Relaxed structures: Fd-3m MgAl2O4(110) on Pnma Bi2S3(100)

2 cells of MgAl2O4(110) on 2 of Bi2S3(100), with [001] along [010]; the film is strained by −1.1% and −2.6% in the plane and +1.0% along its normal. The learned potential PET-MAD placed the film on the substrate, for up to three pairs of terminations. DFT then relaxed up to 6 Å on each side of the interface, with the rest of the substrate held and the rest of the film rigid, and the same atoms of each slab alone.

The interface (56 Al, 32 Bi, 28 Mg, 112 O and 48 S atoms), relaxed in r2SCAN+rVV10:
276
Lattice="7.9724 0 0 0 11.1017 0 0 0 57.6" pbc="T T F"
S 0.989 2.112 7.141
S 4.975 2.112 7.141
Bi 2.981 0.486 7.899
Bi 6.967 0.486 7.899
S 2.98 5.05 8.099
S 6.966 5.05 8.099
S 0.99 9.658 9.119
S 4.976 9.658 9.119
Bi 0.987 3.841 9.313
Bi 4.973 3.841 9.313
Bi 2.984 7.551 9.887
Bi 6.97 7.551 9.887
S 2.982 1.465 10.243
S 6.968 1.465 10.243
S 0.989 6.193 11.068
S 4.975 6.193 11.068
Bi 0.99 10.809 11.473
Bi 4.976 10.809 11.473
S 2.984 9.006 12.118
S 6.97 9.006 12.118
S 0.997 3.408 12.932
S 4.983 3.408 12.932
Bi 2.99 5.189 13.546
Bi 6.976 5.189 13.546
S 2.99 0.631 13.982
S 6.976 0.631 13.982
S 0.997 6.979 14.814
S 4.983 6.979 14.814
Bi 0.997 1.936 15.205
Bi 4.983 1.936 15.205
Bi 2.99 9.166 15.536
Bi 6.976 9.166 15.536
S 2.99 4.123 15.928
S 6.976 4.123 15.928
S 0.997 10.471 16.759
S 4.983 10.471 16.759
Bi 0.997 5.913 17.196
Bi 4.983 5.913 17.196
S 2.99 7.694 17.809
S 6.976 7.694 17.809
S 0.997 2.143 18.622
S 4.983 2.143 18.622
Bi 2.99 0.362 19.235
Bi 6.976 0.362 19.235
S 2.99 4.92 19.672
S 6.976 4.92 19.672
S 0.997 9.674 20.503
S 4.983 9.674 20.503
Bi 0.997 3.615 20.895
Bi 4.983 3.615 20.895
Bi 2.99 7.487 21.226
Bi 6.976 7.487 21.226
S 2.99 1.428 21.617
S 6.976 1.428 21.617
S 0.997 6.182 22.449
S 4.983 6.182 22.449
Bi 0.997 10.739 22.886
Bi 4.983 10.739 22.886
S 2.99 8.958 23.499
S 6.976 8.958 23.499
S 0.957 3.504 24.254
S 4.969 3.45 24.317
Bi 3.023 5.326 24.903
Bi 6.857 5.348 24.973
S 3.004 0.639 25.366
S 6.908 0.6 25.401
S 0.979 7.149 26.009
S 4.946 6.899 26.393
Bi 0.974 2.174 26.459
Bi 4.97 2.013 26.56
Bi 3.045 9.465 26.995
Bi 6.83 9.381 27.076
S 2.933 4.146 27.208
S 6.988 4.125 27.286
S 0.943 10.536 28.192
Bi 1.045 6.053 28.265
S 4.933 10.61 28.363
Bi 4.936 5.915 28.977
S 2.976 7.689 29.292
S 6.99 7.583 29.365
O 2.756 4.489 30.207
O 2.635 0.087 30.47
O 7.289 4.552 30.551
O 7.156 10.4 30.617
Al 1.02 10.492 30.599
Al 1.133 4.52 30.742
Mg 4.004 10.311 31.562
Mg 2.251 1.671 31.682
Mg 3.983 4.588 31.745
O 5.196 6.101 31.672
Mg 2.123 7.49 31.717
O 0.981 9.026 31.71
O 0.972 5.933 31.835
Al 7.002 5.956 31.821
O 5.138 8.77 31.809
Al 6.927 8.953 31.756
O 0.952 3.245 31.937
O 5.225 3.197 31.888
O 5.186 0.6 31.985
Al 6.974 3.346 31.993
Al 6.912 0.393 32.075
O 0.772 0.495 32.058
O 6.972 7.438 32.865
O 6.925 1.92 33.115
Al 5.016 7.468 33.074
Al 5.008 1.907 33.2
O 7.205 4.708 33.173
O 7.173 10.096 33.222
O 3.156 7.421 33.339
Al 1.073 10.211 33.312
O 3.147 1.901 33.391
Al 1.091 4.657 33.366
O 2.942 4.661 33.398
O 2.948 10.214 33.361
O 4.972 6.208 34.618
Mg 7.953 7.452 34.607
O 1.183 0.343 34.732
Al 3.081 0.491 34.67
O 4.951 0.656 34.715
Mg 0.065 1.867 34.689
O 4.946 3.134 34.7
Al 3.076 3.261 34.693
O 1.173 3.413 34.727
Mg 6.049 4.659 34.724
O 1.171 5.934 34.703
Al 3.086 6.061 34.672
O 4.957 8.648 34.661
Al 3.085 8.826 34.653
O 1.19 8.932 34.681
Mg 6.017 10.203 34.735
O 3.18 1.882 35.965
O 2.963 4.658 35.965
O 3.18 7.432 35.965
O 2.963 10.209 35.965
Al 5.065 1.882 36.123
Al 1.079 4.657 36.123
Al 5.065 7.433 36.123
Al 1.079 10.208 36.123
O 6.95 1.883 36.281
O 7.166 4.657 36.281
O 6.95 7.433 36.281
O 7.166 10.208 36.281
O 0.981 0.353 37.562
Al 7.058 0.494 37.563
O 5.163 0.635 37.562
Mg 2.111 1.883 37.563
O 5.167 3.126 37.562
Al 7.058 3.27 37.562
O 0.978 3.413 37.563
Mg 4.034 4.655 37.562
O 0.981 5.904 37.562
Al 7.058 6.045 37.563
O 5.163 6.186 37.562
Mg 2.111 7.434 37.563
O 5.167 8.677 37.562
Al 7.058 8.82 37.562
O 0.978 8.964 37.563
Mg 4.034 10.206 37.562
O 6.95 1.883 38.844
O 7.166 4.657 38.844
O 6.95 7.434 38.844
O 7.166 10.208 38.844
Al 5.066 1.882 39.002
Al 1.079 4.657 39.003
Al 5.066 7.433 39.002
Al 1.079 10.208 39.003
O 3.18 1.881 39.16
O 2.964 4.658 39.16
O 3.18 7.432 39.16
O 2.964 10.209 39.16
O 1.18 0.35 40.442
Al 3.072 0.494 40.442
O 4.965 0.638 40.442
Mg 0.048 1.88 40.442
O 4.967 3.128 40.442
Al 3.072 3.269 40.442
O 1.177 3.411 40.442
Mg 6.097 4.659 40.442
O 1.18 5.901 40.442
Al 3.072 6.045 40.442
O 4.965 6.189 40.442
Mg 0.048 7.431 40.442
O 4.967 8.679 40.442
Al 3.072 8.82 40.442
O 1.177 8.961 40.442
Mg 6.097 10.21 40.442
O 3.18 1.882 41.724
O 2.963 4.658 41.724
O 3.18 7.432 41.724
O 2.963 10.209 41.724
Al 5.065 1.882 41.882
Al 1.079 4.657 41.882
Al 5.065 7.433 41.882
Al 1.079 10.208 41.882
O 6.95 1.883 42.04
O 7.166 4.657 42.04
O 6.95 7.433 42.04
O 7.166 10.208 42.04
O 0.981 0.353 43.321
Al 7.058 0.494 43.322
O 5.163 0.635 43.321
Mg 2.111 1.883 43.322
O 5.167 3.126 43.321
Al 7.058 3.27 43.322
O 0.978 3.413 43.322
Mg 4.034 4.655 43.322
O 0.981 5.904 43.321
Al 7.058 6.045 43.322
O 5.163 6.186 43.321
Mg 2.111 7.434 43.322
O 5.167 8.677 43.321
Al 7.058 8.82 43.322
O 0.978 8.964 43.322
Mg 4.034 10.206 43.322
O 6.95 1.883 44.604
O 7.166 4.657 44.604
O 6.95 7.434 44.604
O 7.166 10.208 44.604
Al 5.066 1.882 44.761
Al 1.079 4.657 44.762
Al 5.066 7.433 44.761
Al 1.079 10.208 44.762
O 3.18 1.881 44.919
O 2.964 4.658 44.92
O 3.18 7.432 44.919
O 2.964 10.209 44.92
O 1.175 0.367 46.133
Mg 6.017 4.655 46.139
O 1.175 5.918 46.133
Mg 6.017 10.206 46.139
Al 3.092 0.502 46.207
O 4.963 0.664 46.194
Mg 0.022 1.887 46.233
O 4.944 3.116 46.209
Al 3.078 3.264 46.218
O 1.184 3.395 46.179
Al 3.092 6.053 46.207
O 4.963 6.215 46.194
Mg 0.022 7.438 46.233
O 4.944 8.667 46.209
Al 3.078 8.815 46.218
O 1.184 8.945 46.179
O 3.143 1.885 47.523
Al 1.087 4.675 47.495
O 2.939 4.665 47.515
O 3.143 7.436 47.523
Al 1.087 10.226 47.495
O 2.939 10.216 47.515
Al 5.003 1.931 47.743
O 7.197 4.575 47.653
Al 5.003 7.482 47.743
O 7.197 10.126 47.653
O 6.953 1.937 47.895
O 6.953 7.488 47.895
O 0.807 0.431 48.813
O 0.807 5.982 48.813
Al 6.928 0.387 48.859
Al 6.928 5.938 48.859
O 5.196 0.588 48.952
Al 6.945 3.386 49.011
O 5.196 6.139 48.952
Al 6.945 8.937 49.011
O 5.167 3.219 49.077
O 5.167 8.77 49.077
Mg 2.223 1.658 49.231
O 1.021 3.283 49.235
Mg 2.223 7.209 49.231
O 1.021 8.834 49.235
Mg 3.99 4.732 49.285
Mg 3.99 10.283 49.285
Al 1.056 4.806 50.161
Al 1.056 10.357 50.161
O 7.231 4.737 50.289
O 7.231 10.288 50.289
O 2.6 5.486 50.507
O 2.6 11.037 50.507

The strained slab of Fd-3m MgAl2O4(110) alone (56 Al, 28 Mg and 112 O atoms), relaxed in r2SCAN+rVV10:
196
Lattice="7.9724 0 0 0 11.1017 0 0 0 33.6" pbc="T T F"
O 2.591 5.491 6.722
O 2.591 11.042 6.722
O 7.226 4.746 6.944
O 7.226 10.297 6.944
Al 1.047 4.82 7.072
Al 1.046 10.371 7.072
Mg 3.984 4.739 7.936
Mg 3.984 10.29 7.936
Mg 2.221 1.668 7.997
O 1.018 3.308 8.028
Mg 2.221 7.218 7.997
O 1.018 8.858 8.028
O 5.159 3.229 8.161
Al 6.935 3.396 8.226
O 5.159 8.779 8.161
Al 6.935 8.947 8.226
O 5.186 0.597 8.279
O 5.186 6.147 8.278
O 0.802 0.444 8.421
Al 6.917 0.395 8.371
Al 6.917 5.946 8.372
O 0.802 5.994 8.421
O 6.945 1.944 9.341
O 6.945 7.495 9.341
Al 4.995 1.938 9.489
Al 4.995 7.489 9.489
O 7.186 4.589 9.58
O 7.185 10.139 9.58
O 3.134 1.891 9.713
Al 1.081 4.676 9.73
O 2.936 4.674 9.72
O 3.134 7.442 9.713
Al 1.081 10.227 9.73
O 2.936 10.225 9.72
Al 3.085 0.51 11.03
O 4.959 0.672 11.041
Mg 0.018 1.894 11.004
O 4.939 3.125 11.025
Al 3.073 3.274 11.02
Al 3.085 6.061 11.03
O 4.959 6.223 11.041
Mg 0.018 7.445 11.004
O 4.939 8.676 11.025
Al 3.073 8.825 11.02
O 1.17 0.372 11.098
O 1.179 3.403 11.057
Mg 6.014 4.664 11.102
O 1.17 5.923 11.098
O 1.18 8.954 11.057
Mg 6.014 10.215 11.102
O 3.175 1.89 12.322
O 2.959 4.667 12.322
O 3.175 7.441 12.322
O 2.959 10.218 12.322
Al 5.06 1.89 12.481
Al 1.074 4.666 12.48
Al 5.06 7.441 12.481
Al 1.074 10.217 12.48
O 6.945 1.891 12.638
O 7.162 4.665 12.638
O 6.945 7.442 12.638
O 7.162 10.216 12.638
O 0.976 0.361 13.92
Al 7.053 0.502 13.92
O 5.158 0.644 13.919
Mg 2.106 1.892 13.92
O 5.162 3.134 13.919
Al 7.053 3.278 13.92
O 0.973 3.422 13.92
Mg 4.029 4.664 13.92
O 0.976 5.912 13.92
Al 7.053 6.053 13.92
O 5.158 6.194 13.919
Mg 2.106 7.443 13.92
O 5.162 8.685 13.919
Al 7.053 8.829 13.92
O 0.973 8.973 13.92
Mg 4.029 10.215 13.92
O 6.945 1.891 15.202
O 7.162 4.665 15.202
O 6.945 7.442 15.202
O 7.162 10.216 15.202
Al 5.061 1.89 15.36
Al 1.074 4.666 15.36
Al 5.061 7.441 15.36
Al 1.074 10.216 15.36
O 3.175 1.89 15.518
O 2.959 4.667 15.518
O 3.175 7.441 15.518
O 2.959 10.217 15.518
O 1.175 0.359 16.799
Al 3.067 0.503 16.799
O 4.96 0.646 16.8
Mg 0.043 1.888 16.799
O 4.962 3.137 16.799
Al 3.067 3.278 16.8
O 1.172 3.419 16.799
Mg 6.092 4.667 16.8
O 1.175 5.91 16.799
Al 3.067 6.053 16.799
O 4.96 6.197 16.8
Mg 0.043 7.439 16.799
O 4.962 8.688 16.799
Al 3.067 8.829 16.8
O 1.172 8.97 16.799
Mg 6.092 10.218 16.8
O 3.175 1.89 18.081
O 2.959 4.667 18.081
O 3.175 7.441 18.081
O 2.959 10.218 18.081
Al 5.06 1.89 18.24
Al 1.074 4.666 18.239
Al 5.06 7.441 18.24
Al 1.074 10.217 18.239
O 6.945 1.891 18.398
O 7.162 4.665 18.397
O 6.945 7.442 18.398
O 7.162 10.216 18.397
O 0.976 0.361 19.679
Al 7.053 0.502 19.679
O 5.158 0.644 19.679
Mg 2.106 1.892 19.68
O 5.162 3.134 19.679
Al 7.053 3.278 19.679
O 0.973 3.422 19.679
Mg 4.029 4.664 19.679
O 0.976 5.912 19.679
Al 7.053 6.053 19.679
O 5.158 6.194 19.679
Mg 2.106 7.443 19.68
O 5.162 8.685 19.679
Al 7.053 8.829 19.679
O 0.973 8.973 19.679
Mg 4.029 10.215 19.679
O 6.945 1.891 20.961
O 7.162 4.665 20.961
O 6.945 7.442 20.961
O 7.162 10.216 20.961
Al 5.061 1.89 21.119
Al 1.074 4.666 21.119
Al 5.061 7.441 21.119
Al 1.074 10.216 21.119
O 3.175 1.89 21.277
O 2.959 4.667 21.277
O 3.175 7.441 21.277
O 2.959 10.217 21.277
O 1.17 0.376 22.49
O 1.179 3.403 22.537
Mg 6.012 4.664 22.496
O 1.17 5.927 22.49
O 1.179 8.954 22.537
Mg 6.012 10.215 22.496
Al 3.087 0.51 22.564
O 4.958 0.672 22.551
Mg 0.017 1.896 22.591
O 4.939 3.125 22.567
Al 3.073 3.273 22.575
Al 3.087 6.061 22.564
O 4.958 6.223 22.551
Mg 0.017 7.447 22.591
O 4.939 8.675 22.567
Al 3.073 8.824 22.575
O 3.139 1.893 23.881
Al 1.083 4.684 23.852
O 2.934 4.674 23.872
O 3.139 7.444 23.881
Al 1.083 10.234 23.852
O 2.934 10.225 23.872
O 7.192 4.583 24.01
O 7.192 10.134 24.01
Al 4.998 1.94 24.101
Al 4.998 7.491 24.101
O 6.948 1.945 24.252
O 6.948 7.496 24.252
O 0.802 0.44 25.17
Al 6.924 0.396 25.216
Al 6.924 5.947 25.216
O 0.802 5.991 25.17
O 5.191 0.596 25.309
O 5.191 6.147 25.309
O 5.162 3.227 25.434
Al 6.941 3.394 25.368
O 5.162 8.778 25.434
Al 6.941 8.945 25.368
Mg 2.218 1.667 25.589
O 1.016 3.291 25.593
Mg 3.985 4.74 25.643
Mg 2.218 7.217 25.589
O 1.016 8.842 25.593
Mg 3.985 10.291 25.643
Al 1.051 4.814 26.519
Al 1.051 10.365 26.519
O 7.226 4.746 26.646
O 7.226 10.297 26.646
O 2.595 5.494 26.864
O 2.595 11.045 26.864
